Relaxed structures from a DFT study of the reaction (O)2Al(OiPr)* + H2O → (O)2Al(OH)* + iPrOH (co-reactant's ligand exchange; following O-H* + AlMe2(OiPr) → O-AlMe(OiPr)* + CH4 and then O-H* + O-AlMe(OiPr)* → (O)2Al(OiPr)* + CH4; the grafted Al is bonded to one Al, two O and one OH of the surface) on hydroxylated α-Al2O3(0001), with 15.3 bridging OH per nm²

They can include metastable forms and reference structures, such as a clean host or a free molecule. Learned potentials proposed many of the starting structures, and made any amorphous part.

A slab (Al50C3H28O86), relaxed in r2SCAN+rVV10 with the first 35 atoms held:
167
Lattice="12.5758 0 0 -6.2879 10.891 0 0 0 25" pbc="T T F"
Al 0.001 0 6
Al 8.085 1.556 6
Al 3.594 3.112 6
Al -0.897 4.668 6
Al 7.187 6.224 6
Al 2.696 7.78 6
Al -1.796 9.335 6
O 11.002 0.59 6.137
O 1.299 1.069 6.137
O 3.871 1.453 6.137
O 6.511 2.146 6.137
O 9.383 2.625 6.137
O -0.621 3.009 6.137
O 2.019 3.702 6.137
O 4.892 4.181 6.137
O 7.464 4.565 6.137
O -2.472 5.258 6.137
O 0.401 5.737 6.137
O 2.972 6.121 6.137
O 5.612 6.814 6.137
O -4.091 7.293 6.137
O -1.519 7.677 6.137
O 1.121 8.369 6.137
O 3.994 8.848 6.137
O 6.565 9.233 6.137
O -3.37 9.925 6.137
O -0.498 10.404 6.137
O 2.074 10.788 6.137
Al 5.39 1.038 7.002
Al 0.899 2.594 7.002
Al 8.984 4.149 7.002
Al 4.492 5.705 7.002
Al 0.001 7.261 7.002
Al -4.49 8.817 7.002
Al 3.594 10.373 7.002
Al 2.695 0.519 7.28
Al 10.779 2.074 7.282
Al 6.29 3.63 7.281
Al 1.797 5.189 7.279
Al -2.695 6.743 7.279
Al 5.389 8.298 7.283
Al 0.901 9.854 7.281
O 4.275 0.067 8.281
O 6.789 0.559 8.28
O 9.599 0.933 8.28
O -0.215 1.619 8.281
O 2.298 2.114 8.277
O 5.109 2.49 8.281
O 7.869 3.177 8.283
O 10.38 3.67 8.279
O 0.614 4.044 8.278
O 3.38 4.729 8.278
O 5.892 5.223 8.281
O 8.7 5.6 8.282
O -1.121 6.291 8.272
O 1.4 6.786 8.276
O 4.21 7.155 8.279
O 6.971 7.844 8.28
O -3.094 8.339 8.277
O -0.287 8.714 8.279
O 2.479 9.401 8.283
O 4.992 9.893 8.28
O -4.775 10.268 8.28
Al 3.597 3.107 9.145
Al -0.906 4.669 9.147
Al 8.09 1.553 9.154
Al 7.189 6.223 9.151
Al 2.701 7.783 9.171
Al -1.802 9.337 9.151
Al 6.288 10.887 9.155
Al 5.393 1.035 9.614
Al 0.894 2.587 9.607
Al 8.982 4.148 9.618
Al 4.498 5.706 9.607
Al -0.007 7.278 9.594
Al -4.497 8.819 9.612
Al 3.594 10.365 9.62
O 0.191 5.641 10.424
O 2.976 6.329 10.448
O 8.363 0.12 10.466
O 11.188 0.479 10.472
O 1.117 0.964 10.467
O 3.869 1.676 10.461
O 6.697 2.033 10.47
O 9.199 2.522 10.473
O -0.62 3.228 10.458
O 2.211 3.592 10.457
O 4.698 4.081 10.484
O 7.463 4.787 10.471
O -2.285 5.137 10.484
O 5.8 6.7 10.465
O 8.298 7.186 10.463
O -1.526 7.895 10.461
O 1.306 8.245 10.467
O 3.802 8.735 10.474
O 6.563 9.457 10.467
O -3.186 9.812 10.467
O -0.681 10.293 10.468
Al 1.756 5.205 11.273
Al 2.698 0.514 11.391
Al 10.782 2.078 11.391
Al 6.293 3.628 11.394
Al -2.703 6.732 11.374
Al 5.38 8.298 11.392
Al 0.914 9.84 11.385
Al 12.555 0.025 11.729
Al 8.065 1.57 11.728
Al 3.572 3.122 11.715
Al -0.856 4.658 11.734
Al 7.159 6.244 11.722
Al -1.811 9.354 11.721
Al 2.643 7.742 11.787
H -0.554 6.896 12.492
O 6.938 0.433 12.607
O 9.61 1.112 12.572
O -0.411 1.555 12.626
O 2.455 2.001 12.609
O 5.114 2.654 12.561
O 7.661 3.093 12.635
O -2.005 3.569 12.641
O 0.664 4.283 12.605
O 6.037 5.111 12.615
O 8.708 5.775 12.582
O -1.277 6.243 12.61
O 1.617 6.588 12.647
O 4.238 7.308 12.559
O 6.769 7.767 12.627
O -2.944 8.221 12.599
H 7.516 8.389 12.641
O -0.268 8.853 12.551
O 2.268 9.305 12.633
O 5.138 9.784 12.61
O -4.767 10.439 12.574
O -2.216 10.871 12.628
H 4.83 0.589 12.652
H 0.332 2.184 12.658
H 8.413 3.708 12.67
O 3.163 4.641 12.683
H 3.9 5.285 12.688
H 3.038 9.898 12.653
H 7.317 0.14 13.44
H 2.84 1.722 13.444
H -1.555 3.236 13.423
H 6.417 4.828 13.45
H 5.51 9.496 13.447
H 9.771 1.364 13.481
H 5.302 2.854 13.477
H 8.809 6.102 13.476
H 4.389 7.505 13.483
H -2.582 7.983 13.454
H -0.045 9.007 13.469
H -4.605 10.703 13.479
Al 1.571 5.239 13.783
H -0.709 6.019 14.118
H 3.79 3.586 14.773
O 0.044 5.984 14.78
O 2.181 4.738 15.329
H 1.833 2.144 15.376
H -0.17 5.432 15.537
C 3.177 3.811 15.662
C 2.532 2.512 16.133
H 3.279 1.739 16.333
H 4.553 5.32 16.356
C 4.093 4.401 16.724
H 1.964 2.688 17.05
H 4.885 3.7 17.001
H 3.516 4.645 17.619

A slab (Al50C3H28O86), relaxed in r2SCAN+rVV10 with the first 35 atoms held:
167
Lattice="12.5758 0 0 -6.2879 10.891 0 0 0 25" pbc="T T F"
Al 0.001 0 6
Al 8.085 1.556 6
Al 3.594 3.112 6
Al -0.897 4.668 6
Al 7.187 6.224 6
Al 2.696 7.78 6
Al -1.796 9.335 6
O 11.002 0.59 6.137
O 1.299 1.069 6.137
O 3.871 1.453 6.137
O 6.511 2.146 6.137
O 9.383 2.625 6.137
O -0.621 3.009 6.137
O 2.019 3.702 6.137
O 4.892 4.181 6.137
O 7.464 4.565 6.137
O -2.472 5.258 6.137
O 0.401 5.737 6.137
O 2.972 6.121 6.137
O 5.612 6.814 6.137
O -4.091 7.293 6.137
O -1.519 7.677 6.137
O 1.121 8.369 6.137
O 3.994 8.848 6.137
O 6.565 9.233 6.137
O -3.37 9.925 6.137
O -0.498 10.404 6.137
O 2.074 10.788 6.137
Al 5.39 1.038 7.002
Al 0.899 2.594 7.002
Al 8.984 4.149 7.002
Al 4.492 5.705 7.002
Al 0.001 7.261 7.002
Al -4.49 8.817 7.002
Al 3.594 10.373 7.002
Al 2.694 0.518 7.28
Al 10.78 2.073 7.282
Al 6.291 3.63 7.281
Al 1.797 5.189 7.279
Al -2.694 6.743 7.279
Al 5.389 8.298 7.283
Al 0.901 9.855 7.281
O 4.275 0.068 8.281
O 6.79 0.56 8.281
O 9.6 0.934 8.28
O -0.215 1.618 8.28
O 2.298 2.113 8.276
O 5.109 2.49 8.282
O 7.869 3.177 8.283
O 10.38 3.671 8.279
O 0.614 4.044 8.277
O 3.38 4.73 8.277
O 5.892 5.223 8.281
O 8.701 5.6 8.282
O -1.121 6.292 8.272
O 1.401 6.787 8.277
O 4.21 7.155 8.28
O 6.971 7.844 8.28
O -3.093 8.339 8.278
O -0.287 8.715 8.278
O 2.479 9.401 8.283
O 4.992 9.893 8.28
O -4.775 10.267 8.279
Al 3.596 3.108 9.143
Al -0.906 4.669 9.147
Al -1.8 9.338 9.15
Al 8.091 1.554 9.154
Al 7.19 6.222 9.151
Al 2.701 7.784 9.171
Al 6.288 10.886 9.155
Al 5.393 1.037 9.614
Al 0.894 2.584 9.606
Al 8.985 4.15 9.619
Al 4.498 5.706 9.606
Al -0.006 7.279 9.593
Al -4.497 8.818 9.612
Al 3.594 10.366 9.62
O 2.213 3.589 10.45
O 0.191 5.639 10.42
O 2.974 6.329 10.448
O 8.364 0.122 10.466
O 11.187 0.478 10.472
O 1.117 0.962 10.465
O 3.87 1.675 10.464
O 6.695 2.035 10.474
O 9.2 2.523 10.474
O -0.618 3.227 10.457
O 4.699 4.082 10.485
O 7.465 4.788 10.47
O -2.281 5.138 10.485
O 5.801 6.7 10.465
O 8.301 7.186 10.464
O -1.522 7.896 10.464
O 1.303 8.249 10.468
O 3.799 8.735 10.475
O 6.562 9.455 10.467
O -3.186 9.812 10.467
O -0.681 10.296 10.466
Al 1.754 5.202 11.265
Al 2.696 0.513 11.39
Al 10.785 2.078 11.398
Al 6.292 3.629 11.397
Al -2.696 6.73 11.376
Al 5.378 8.295 11.392
Al 0.914 9.844 11.384
Al 12.553 0.021 11.728
Al 8.066 1.574 11.729
Al 3.569 3.12 11.713
Al -0.846 4.654 11.735
Al 7.165 6.246 11.721
Al -1.813 9.356 11.718
Al 2.636 7.742 11.789
H -0.529 6.882 12.508
O 6.942 0.435 12.61
O 9.609 1.115 12.576
O -0.411 1.549 12.626
O 2.451 1.999 12.609
O 5.107 2.664 12.576
O 7.663 3.096 12.635
O -1.999 3.572 12.638
O 0.687 4.279 12.593
O 6.044 5.113 12.616
O 8.714 5.775 12.581
O -1.265 6.242 12.618
O 1.59 6.595 12.635
O 4.231 7.3 12.557
O 6.768 7.766 12.626
O -2.942 8.22 12.598
H 7.512 8.392 12.642
O -0.273 8.866 12.564
O 2.267 9.307 12.635
O 5.135 9.778 12.61
O -4.767 10.435 12.572
O -2.216 10.872 12.629
H 4.827 0.593 12.654
H 0.331 2.179 12.665
H 8.415 3.71 12.667
O 3.16 4.641 12.676
H 3.896 5.287 12.672
H 3.04 9.896 12.654
H 7.34 0.15 13.436
H 2.839 1.718 13.442
H -1.571 3.271 13.446
H 6.437 4.827 13.444
H 5.501 9.49 13.449
H 9.773 1.373 13.482
H 5.268 2.911 13.487
H 8.819 6.089 13.479
H 4.395 7.482 13.482
H -2.577 7.978 13.45
H -0.08 9.119 13.466
H -4.613 10.705 13.477
Al 1.59 5.25 13.776
H -0.732 5.906 14.108
H 4.368 5.183 14.728
O -0.067 5.562 14.778
O 2.389 5.232 15.316
H 0.038 6.161 15.522
C 3.752 5.246 15.641
H 3.809 7.406 15.717
H 3.846 3.116 15.98
C 4.094 6.555 16.343
C 4.085 4.041 16.511
H 5.162 6.625 16.566
H 5.143 4.022 16.785
H 3.535 6.633 17.279
H 3.487 4.067 17.425

A slab (Al50C3H28O86), relaxed in r2SCAN+rVV10 with the first 35 atoms held:
167
Lattice="12.5758 0 0 -6.2879 10.891 0 0 0 25" pbc="T T F"
Al 0.001 0 6
Al 8.085 1.556 6
Al 3.594 3.112 6
Al -0.897 4.668 6
Al 7.187 6.224 6
Al 2.696 7.78 6
Al -1.796 9.335 6
O 11.002 0.59 6.137
O 1.299 1.069 6.137
O 3.871 1.453 6.137
O 6.511 2.146 6.137
O 9.383 2.625 6.137
O -0.621 3.009 6.137
O 2.019 3.702 6.137
O 4.892 4.181 6.137
O 7.464 4.565 6.137
O -2.472 5.258 6.137
O 0.401 5.737 6.137
O 2.972 6.121 6.137
O 5.612 6.814 6.137
O -4.091 7.293 6.137
O -1.519 7.677 6.137
O 1.121 8.369 6.137
O 3.994 8.848 6.137
O 6.565 9.233 6.137
O -3.37 9.925 6.137
O -0.498 10.404 6.137
O 2.074 10.788 6.137
Al 5.39 1.038 7.002
Al 0.899 2.594 7.002
Al 8.984 4.149 7.002
Al 4.492 5.705 7.002
Al 0.001 7.261 7.002
Al -4.49 8.817 7.002
Al 3.594 10.373 7.002
Al 2.694 0.518 7.283
Al 10.78 2.072 7.282
Al 6.292 3.63 7.281
Al 1.797 5.187 7.276
Al -2.695 6.743 7.278
Al 5.392 8.298 7.282
Al 0.901 9.856 7.279
O 4.275 0.071 8.284
O 6.79 0.558 8.28
O 9.6 0.93 8.28
O -0.213 1.619 8.282
O 2.298 2.119 8.286
O 5.111 2.492 8.287
O 7.87 3.173 8.283
O 10.379 3.665 8.276
O 0.616 4.046 8.285
O 3.383 4.724 8.279
O 5.893 5.221 8.284
O 8.7 5.596 8.279
O -1.126 6.294 8.264
O 1.4 6.787 8.271
O 4.213 7.154 8.272
O 6.973 7.843 8.28
O -3.094 8.342 8.276
O -0.289 8.718 8.277
O 2.48 9.401 8.277
O 4.993 9.892 8.28
O -4.775 10.269 8.28
Al -0.921 4.67 9.148
Al 2.704 7.785 9.149
Al 8.091 1.55 9.155
Al 3.603 3.106 9.154
Al 7.197 6.223 9.157
Al -1.806 9.342 9.153
Al -6.286 10.885 9.159
Al 5.395 1.035 9.619
Al 0.892 2.584 9.611
Al 8.98 4.143 9.621
Al 4.515 5.703 9.603
Al -0.021 7.297 9.584
Al -4.496 8.813 9.617
Al 3.599 10.363 9.62
O 0.158 5.652 10.392
O 2.98 6.318 10.417
O 8.367 0.107 10.471
O 11.193 0.476 10.471
O 1.12 0.966 10.47
O 3.869 1.683 10.468
O 6.702 2.028 10.472
O 9.203 2.511 10.471
O -0.612 3.232 10.465
O 2.222 3.61 10.481
O 4.694 4.089 10.512
O 7.463 4.781 10.469
O -2.289 5.127 10.476
O 5.808 6.697 10.465
O 8.308 7.179 10.463
O -1.527 7.904 10.457
O 1.309 8.245 10.461
O 3.805 8.727 10.466
O 6.564 9.455 10.469
O -3.186 9.815 10.467
O -0.679 10.295 10.47
Al 1.703 5.238 11.156
Al 2.698 0.514 11.393
Al 10.791 2.072 11.397
Al 6.305 3.621 11.402
Al -2.685 6.723 11.386
Al 5.392 8.287 11.415
Al 0.912 9.831 11.391
Al 12.556 0.011 11.737
Al 8.075 1.562 11.729
Al 3.585 3.125 11.745
Al 7.17 6.241 11.729
Al 2.683 7.735 11.74
Al -1.815 9.348 11.722
Al -0.87 4.663 11.76
O 4.247 7.297 12.546
O 6.956 0.419 12.614
H 4.83 0.594 12.648
O 9.616 1.097 12.573
O -0.408 1.542 12.63
O 2.455 2.004 12.619
O 5.133 2.63 12.566
O 7.673 3.084 12.634
O -2.008 3.548 12.634
O 0.695 4.288 12.579
O 6.047 5.102 12.622
O 8.713 5.757 12.573
O -1.299 6.216 12.608
O 1.641 6.563 12.562
H -0.561 6.85 12.613
O 6.782 7.764 12.623
O -2.938 8.215 12.606
H 7.535 8.377 12.648
O -0.269 8.859 12.57
O 2.285 9.276 12.649
O 5.129 9.776 12.606
H 3.052 9.878 12.649
O -4.759 10.436 12.568
O -2.212 10.871 12.626
H 0.339 2.164 12.666
H 8.425 3.7 12.667
O 3.279 4.572 12.913
H 4.023 5.213 12.858
H -2.56 7.94 13.445
H 7.341 0.153 13.452
H 9.784 1.341 13.482
H 2.834 1.708 13.451
H 5.31 2.856 13.479
H -1.601 3.249 13.452
H 6.437 4.836 13.458
H 8.868 6.025 13.478
H 4.276 7.497 13.493
H -0.124 9.134 13.476
H 5.421 9.49 13.475
H -4.598 10.654 13.485
Al 1.718 5.208 13.643
H 2.676 8.408 14.447
H -0.963 4.844 14.915
O 3.252 7.966 15.093
H -0.284 7.22 15.208
O 1.696 5.417 15.341
H 2.775 7.154 15.332
H -0.117 3.545 15.794
C -0.512 4.561 15.871
C 0.594 5.544 16.229
C 0.072 6.975 16.215
H 0.857 7.681 16.49
H -1.296 4.57 16.631
H -0.76 7.094 16.913
H 0.968 5.31 17.234

A slab (Al50C3H28O86), relaxed in r2SCAN+rVV10 with the first 35 atoms held:
167
Lattice="12.5758 0 0 -6.2879 10.891 0 0 0 25" pbc="T T F"
Al 0.001 0 6
Al 8.085 1.556 6
Al 3.594 3.112 6
Al -0.897 4.668 6
Al 7.187 6.224 6
Al 2.696 7.78 6
Al -1.796 9.335 6
O 11.002 0.59 6.137
O 1.299 1.069 6.137
O 3.871 1.453 6.137
O 6.511 2.146 6.137
O 9.383 2.625 6.137
O -0.621 3.009 6.137
O 2.019 3.702 6.137
O 4.892 4.181 6.137
O 7.464 4.565 6.137
O -2.472 5.258 6.137
O 0.401 5.737 6.137
O 2.972 6.121 6.137
O 5.612 6.814 6.137
O -4.091 7.293 6.137
O -1.519 7.677 6.137
O 1.121 8.369 6.137
O 3.994 8.848 6.137
O 6.565 9.233 6.137
O -3.37 9.925 6.137
O -0.498 10.404 6.137
O 2.074 10.788 6.137
Al 5.39 1.038 7.002
Al 0.899 2.594 7.002
Al 8.984 4.149 7.002
Al 4.492 5.705 7.002
Al 0.001 7.261 7.002
Al -4.49 8.817 7.002
Al 3.594 10.373 7.002
Al 2.694 0.518 7.283
Al 10.78 2.072 7.282
Al 6.292 3.63 7.281
Al 1.797 5.187 7.276
Al -2.695 6.743 7.279
Al 5.392 8.298 7.282
Al 0.901 9.856 7.279
O 4.275 0.071 8.284
O 6.79 0.558 8.28
O 9.6 0.93 8.28
O -0.214 1.619 8.282
O 2.298 2.119 8.286
O 5.111 2.492 8.286
O 7.87 3.173 8.283
O 10.379 3.665 8.276
O 0.616 4.046 8.285
O 3.383 4.724 8.279
O 5.893 5.221 8.284
O 8.7 5.596 8.28
O -1.126 6.294 8.265
O 1.4 6.787 8.271
O 4.213 7.154 8.273
O 6.973 7.843 8.28
O -3.094 8.342 8.277
O -0.289 8.718 8.277
O 2.48 9.401 8.277
O 4.993 9.892 8.28
O -4.775 10.269 8.28
Al -0.92 4.669 9.149
Al 2.704 7.786 9.149
Al 8.091 1.55 9.155
Al 3.603 3.106 9.153
Al 7.197 6.223 9.157
Al -1.806 9.342 9.153
Al 6.29 10.885 9.159
Al 5.395 1.035 9.619
Al 0.892 2.584 9.611
Al 8.98 4.143 9.621
Al 4.515 5.704 9.603
Al -0.021 7.297 9.585
Al -4.496 8.813 9.618
Al 3.599 10.364 9.62
O 0.159 5.652 10.393
O 2.981 6.318 10.417
O 8.367 0.108 10.47
O 11.193 0.476 10.471
O 1.12 0.966 10.47
O 3.869 1.683 10.468
O 6.702 2.028 10.472
O 9.203 2.511 10.471
O -0.612 3.232 10.466
O 2.221 3.609 10.48
O 4.695 4.089 10.51
O 7.463 4.781 10.469
O -2.288 5.127 10.477
O 5.808 6.698 10.465
O 8.308 7.179 10.463
O -1.527 7.904 10.457
O 1.309 8.246 10.46
O 3.805 8.727 10.466
O 6.564 9.455 10.469
O -3.186 9.815 10.467
O -0.679 10.295 10.47
Al 1.705 5.238 11.157
Al 2.698 0.514 11.393
Al 10.791 2.072 11.397
Al 6.305 3.622 11.402
Al -2.685 6.723 11.387
Al 5.392 8.287 11.415
Al 0.912 9.831 11.391
Al 12.557 0.012 11.737
Al 8.075 1.563 11.729
Al 3.585 3.125 11.743
Al 7.171 6.242 11.729
Al 2.682 7.736 11.739
Al -1.815 9.348 11.723
Al -0.87 4.664 11.762
O 4.246 7.298 12.548
O 6.955 0.42 12.614
H 4.831 0.593 12.647
O 9.616 1.096 12.572
O -0.408 1.541 12.63
O 2.456 2.004 12.62
O 5.133 2.631 12.566
O 7.673 3.085 12.634
O -2.008 3.547 12.635
O 0.695 4.288 12.582
O 6.046 5.102 12.621
O 8.713 5.757 12.573
O -1.299 6.216 12.61
O 1.639 6.565 12.562
H -0.561 6.85 12.616
O 6.782 7.764 12.624
O -2.938 8.214 12.606
H 7.534 8.378 12.649
O -0.269 8.859 12.57
O 2.285 9.278 12.648
O 5.129 9.777 12.606
H 3.052 9.88 12.647
O -4.759 10.436 12.568
O -2.211 10.871 12.626
H 0.339 2.164 12.667
H 8.424 3.701 12.668
O 3.278 4.576 12.904
H 4.022 5.216 12.85
H 2.84 1.703 13.448
H -2.56 7.939 13.445
H 7.337 0.155 13.453
H 9.785 1.336 13.483
H 5.31 2.857 13.478
H -1.601 3.246 13.452
H 6.435 4.837 13.458
H 8.868 6.025 13.479
H 4.275 7.502 13.494
H -0.122 9.128 13.477
H 5.42 9.491 13.476
H -4.599 10.656 13.485
Al 1.719 5.21 13.643
H 2.665 8.422 14.435
H -0.934 4.754 14.975
O 3.232 7.986 15.093
O 1.713 5.422 15.339
H -0.357 7.14 15.294
H 2.756 7.171 15.326
H -0.008 3.474 15.8
C -0.443 4.47 15.912
C 0.632 5.491 16.257
C 0.055 6.9 16.281
H 0.824 7.634 16.528
H -1.203 4.429 16.695
H -0.748 6.981 17.018
H 1.043 5.257 17.248

A slab (Al50C3H26O85), relaxed in r2SCAN+rVV10 with the first 35 atoms held:
164
Lattice="12.5758 0 0 -6.2879 10.891 0 0 0 25" pbc="T T F"
Al 0.001 0 6
Al 8.085 1.556 6
Al 3.594 3.112 6
Al -0.897 4.668 6
Al 7.187 6.224 6
Al 2.696 7.78 6
Al -1.796 9.335 6
O 11.002 0.59 6.137
O 1.299 1.069 6.137
O 3.871 1.453 6.137
O 6.511 2.146 6.137
O 9.383 2.625 6.137
O -0.621 3.009 6.137
O 2.019 3.702 6.137
O 4.892 4.181 6.137
O 7.464 4.565 6.137
O -2.472 5.258 6.137
O 0.401 5.737 6.137
O 2.972 6.121 6.137
O 5.612 6.814 6.137
O -4.091 7.293 6.137
O -1.519 7.677 6.137
O 1.121 8.369 6.137
O 3.994 8.848 6.137
O 6.565 9.233 6.137
O -3.37 9.925 6.137
O -0.498 10.404 6.137
O 2.074 10.788 6.137
Al 5.39 1.038 7.002
Al 0.899 2.594 7.002
Al 8.984 4.149 7.002
Al 4.492 5.705 7.002
Al 0.001 7.261 7.002
Al -4.49 8.817 7.002
Al 3.594 10.373 7.002
Al 2.694 0.518 7.282
Al 10.779 2.073 7.282
Al 6.292 3.63 7.282
Al 1.796 5.188 7.277
Al -2.695 6.743 7.277
Al 5.391 8.298 7.283
Al 0.901 9.856 7.279
O 4.275 0.071 8.283
O 6.79 0.558 8.279
O 9.6 0.931 8.279
O -0.214 1.619 8.281
O 2.298 2.118 8.284
O 5.111 2.492 8.286
O 7.869 3.174 8.283
O 10.379 3.666 8.275
O 0.615 4.046 8.284
O 3.382 4.727 8.281
O 5.892 5.222 8.285
O 8.699 5.598 8.279
O -1.125 6.294 8.264
O 1.402 6.786 8.274
O 4.212 7.154 8.278
O 6.971 7.843 8.281
O -3.094 8.341 8.276
O -0.288 8.718 8.277
O 2.48 9.4 8.28
O 4.993 9.892 8.28
O -4.775 10.269 8.278
Al -0.921 4.669 9.148
Al 8.092 1.55 9.154
Al 3.602 3.106 9.152
Al 7.195 6.222 9.156
Al 2.702 7.785 9.161
Al -1.805 9.341 9.153
Al -6.286 10.886 9.155
Al 5.395 1.034 9.617
Al 0.892 2.587 9.61
Al 8.98 4.143 9.62
Al 4.511 5.703 9.606
Al -0.02 7.295 9.585
Al -4.494 8.814 9.615
Al 3.597 10.365 9.62
O 0.162 5.652 10.394
O 2.983 6.32 10.438
O 8.365 0.112 10.465
O 11.192 0.476 10.47
O 1.121 0.966 10.468
O 3.869 1.681 10.465
O 6.701 2.029 10.47
O 9.202 2.514 10.471
O -0.616 3.231 10.462
O 2.222 3.608 10.476
O 4.695 4.087 10.509
O 7.46 4.783 10.47
O -2.289 5.129 10.474
O 5.805 6.698 10.469
O 8.303 7.181 10.465
O -1.529 7.903 10.454
O 1.309 8.24 10.463
O 3.805 8.729 10.472
O 6.566 9.455 10.465
O -3.186 9.813 10.467
O -0.679 10.294 10.468
Al 1.705 5.234 11.169
Al 2.7 0.511 11.392
Al 10.789 2.075 11.398
Al 6.304 3.621 11.399
Al -2.685 6.723 11.384
Al 5.392 8.295 11.394
Al 0.914 9.834 11.388
Al 12.559 0.021 11.729
Al 8.071 1.563 11.728
Al 3.586 3.118 11.738
Al 7.169 6.241 11.729
Al -1.812 9.346 11.724
Al -0.869 4.664 11.758
Al 2.663 7.741 11.772
O 6.949 0.424 12.611
H 4.832 0.588 12.649
O 9.614 1.097 12.569
O -0.409 1.545 12.627
O 2.455 1.999 12.615
O 5.135 2.629 12.561
O 7.673 3.088 12.632
O -2.01 3.553 12.634
O 0.695 4.279 12.568
O 6.045 5.103 12.627
O 8.712 5.758 12.571
O -1.301 6.216 12.603
O 1.64 6.552 12.593
H -0.561 6.849 12.615
O 4.246 7.304 12.562
O 6.775 7.765 12.627
O -2.939 8.214 12.605
H 7.531 8.375 12.648
O -0.266 8.853 12.559
O 2.272 9.29 12.634
O 5.143 9.778 12.61
O -4.762 10.434 12.569
O -2.213 10.869 12.626
H 0.331 2.175 12.667
H 8.427 3.701 12.66
H 3.038 9.888 12.656
O 3.275 4.559 12.897
H 4.024 5.191 12.857
H 7.337 0.137 13.442
H -2.559 7.936 13.442
H 5.52 9.494 13.446
H 9.781 1.339 13.479
H 2.829 1.712 13.452
H 5.309 2.846 13.476
H -1.607 3.269 13.46
H 6.449 4.82 13.451
H 8.881 6.008 13.479
H 4.389 7.534 13.48
H -0.081 9.074 13.471
H -4.597 10.676 13.48
Al 1.718 5.176 13.656
H -0.976 5.43 15.063
O 1.689 5.216 15.354
H 0.774 6.988 15.869
C -0.606 5.363 16.09
C 0.803 5.933 16.191
H -0.596 4.313 16.394
H -1.297 5.905 16.74
C 1.332 5.881 17.613
H 2.347 6.278 17.654
H 1.356 4.845 17.96
H 0.702 6.461 18.29

A slab (Al50H20O85), relaxed in r2SCAN+rVV10 with the first 35 atoms held:
155
Lattice="12.5758 0 0 -6.2879 10.891 0 0 0 25" pbc="T T F"
Al 0.001 0 6
Al 8.085 1.556 6
Al 3.594 3.112 6
Al -0.897 4.668 6
Al 7.187 6.224 6
Al 2.696 7.78 6
Al -1.796 9.335 6
O 11.002 0.59 6.137
O 1.299 1.069 6.137
O 3.871 1.453 6.137
O 6.511 2.146 6.137
O 9.383 2.625 6.137
O -0.621 3.009 6.137
O 2.019 3.702 6.137
O 4.892 4.181 6.137
O 7.464 4.565 6.137
O -2.472 5.258 6.137
O 0.401 5.737 6.137
O 2.972 6.121 6.137
O 5.612 6.814 6.137
O -4.091 7.293 6.137
O -1.519 7.677 6.137
O 1.121 8.369 6.137
O 3.994 8.848 6.137
O 6.565 9.233 6.137
O -3.37 9.925 6.137
O -0.498 10.404 6.137
O 2.074 10.788 6.137
Al 5.39 1.038 7.002
Al 0.899 2.594 7.002
Al 8.984 4.149 7.002
Al 4.492 5.705 7.002
Al 0.001 7.261 7.002
Al -4.49 8.817 7.002
Al 3.594 10.373 7.002
Al 2.694 0.518 7.281
Al 10.779 2.073 7.282
Al 6.292 3.63 7.281
Al 1.796 5.188 7.277
Al -2.695 6.743 7.278
Al 5.391 8.298 7.283
Al 0.901 9.855 7.28
O 4.275 0.07 8.282
O 6.79 0.559 8.279
O 9.6 0.931 8.279
O -0.214 1.619 8.281
O 2.298 2.118 8.283
O 5.111 2.492 8.285
O 7.869 3.174 8.282
O 10.379 3.667 8.275
O 0.615 4.046 8.284
O 3.381 4.727 8.281
O 5.892 5.222 8.284
O 8.699 5.598 8.279
O -1.125 6.293 8.265
O 1.402 6.786 8.275
O 4.211 7.154 8.278
O 6.971 7.843 8.281
O -3.094 8.341 8.276
O -0.287 8.717 8.277
O 2.48 9.4 8.281
O 4.993 9.892 8.28
O -4.775 10.269 8.278
Al 3.602 3.106 9.15
Al 8.092 1.55 9.154
Al -0.919 4.669 9.15
Al 7.195 6.222 9.155
Al 2.702 7.785 9.162
Al -1.804 9.34 9.153
Al -6.286 10.886 9.154
Al 5.395 1.034 9.616
Al 0.892 2.586 9.61
Al 8.98 4.144 9.619
Al 4.509 5.704 9.605
Al -0.019 7.293 9.587
Al -4.494 8.814 9.614
Al 3.596 10.364 9.62
O 0.164 5.651 10.399
O 2.982 6.32 10.44
O 8.365 0.113 10.465
O 11.191 0.476 10.47
O 1.12 0.965 10.467
O 3.869 1.68 10.464
O 6.701 2.03 10.47
O 9.202 2.514 10.47
O -0.615 3.232 10.463
O 2.221 3.607 10.475
O 4.696 4.086 10.504
O 7.461 4.783 10.468
O -2.289 5.129 10.475
O 5.804 6.698 10.468
O 8.303 7.182 10.465
O -1.528 7.903 10.455
O 1.308 8.24 10.465
O 3.805 8.729 10.472
O 6.566 9.455 10.465
O -3.186 9.813 10.467
O -0.679 10.294 10.467
Al 1.709 5.231 11.178
Al 2.7 0.511 11.391
Al 10.789 2.075 11.396
Al 6.303 3.622 11.397
Al -2.685 6.724 11.384
Al 5.39 8.295 11.394
Al 0.914 9.835 11.388
Al 12.558 0.02 11.728
Al 8.071 1.564 11.727
Al 3.585 3.117 11.733
Al 7.168 6.242 11.728
Al -1.812 9.347 11.723
Al -0.87 4.666 11.762
Al 2.66 7.741 11.775
O 6.949 0.426 12.611
H 4.831 0.589 12.649
O 9.614 1.099 12.57
O -0.41 1.545 12.626
O 2.455 1.999 12.613
O 5.132 2.632 12.561
O 7.672 3.089 12.631
O -2.011 3.551 12.632
O 0.691 4.28 12.576
O 6.043 5.104 12.623
O 8.71 5.758 12.57
O -1.303 6.216 12.609
O 1.637 6.554 12.602
H -0.562 6.846 12.618
O 4.244 7.304 12.562
O 6.774 7.765 12.627
O -2.939 8.214 12.605
H 7.529 8.376 12.648
O -0.267 8.856 12.559
O 2.272 9.292 12.634
O 5.142 9.778 12.609
O -4.763 10.434 12.569
O -2.213 10.869 12.625
H 0.333 2.173 12.665
H 8.425 3.703 12.659
H 3.038 9.89 12.656
H 4.017 5.203 12.831
O 3.269 4.569 12.87
H 7.34 0.14 13.44
H 2.83 1.714 13.449
H 6.444 4.821 13.449
H -2.552 7.933 13.437
H 5.517 9.494 13.446
H 9.781 1.35 13.478
H 5.303 2.853 13.476
H -1.603 3.262 13.453
H 8.877 6.016 13.476
H 4.388 7.531 13.481
H -0.082 9.085 13.469
H -4.6 10.682 13.479
Al 1.719 5.175 13.663
O 1.789 5.133 15.361
H 1.121 5.488 15.942
